Relaxed structures from a DFT study of the gas-phase reaction Si(CH3)3(NHSi(CH3)3) + cyclo[OSiH2OSiH2OSiH2] → Si(CH3)3(NHSiH2OSiH2OSiH2OSi(CH3)3); second reactant: a molecular model of a siloxane ring of three Si, surface modeled: silica

They can include metastable forms and fragments. Learned potentials proposed many of the starting structures.

A free molecule (6 C, 25 H, 1 N, 3 O and 5 Si atoms, singlet), relaxed in ωB97X-D3(BJ):
40
pbc="F F F"
C -2.576 -0.503 3.311
H -3.478 -0.849 2.781
H -2.905 0.038 4.214
H -2.01 -1.392 3.632
Si -1.531 0.597 2.219
C 0.019 1.121 3.12
H -0.231 1.694 4.027
H 0.653 1.758 2.483
H 0.613 0.246 3.427
C -2.54 2.09 1.722
H -3.42 1.792 1.129
H -2.904 2.636 2.608
H -1.943 2.785 1.111
N -1.017 -0.279 0.801
H -0.017 -0.3 0.644
Si -1.985 -1.032 -0.379
H -3.378 -1.051 0.132
H -1.519 -2.407 -0.687
O -1.967 -0.244 -1.828
Si -1.68 1.275 -2.34
H -2.035 1.347 -3.773
H -2.473 2.239 -1.538
O -0.097 1.663 -2.21
Si 1.13 1.769 -1.141
H 2.244 2.463 -1.828
H 0.691 2.518 0.059
O 1.618 0.293 -0.65
Si 2.277 -1.06 -1.368
C 2.068 -2.449 -0.146
H 2.561 -2.211 0.81
H 1.003 -2.646 0.057
H 2.513 -3.38 -0.534
C 1.36 -1.408 -2.952
H 1.451 -0.565 -3.656
H 0.288 -1.574 -2.765
H 1.766 -2.306 -3.444
C 4.077 -0.721 -1.706
H 4.195 0.139 -2.386
H 4.62 -0.494 -0.775
H 4.56 -1.592 -2.178
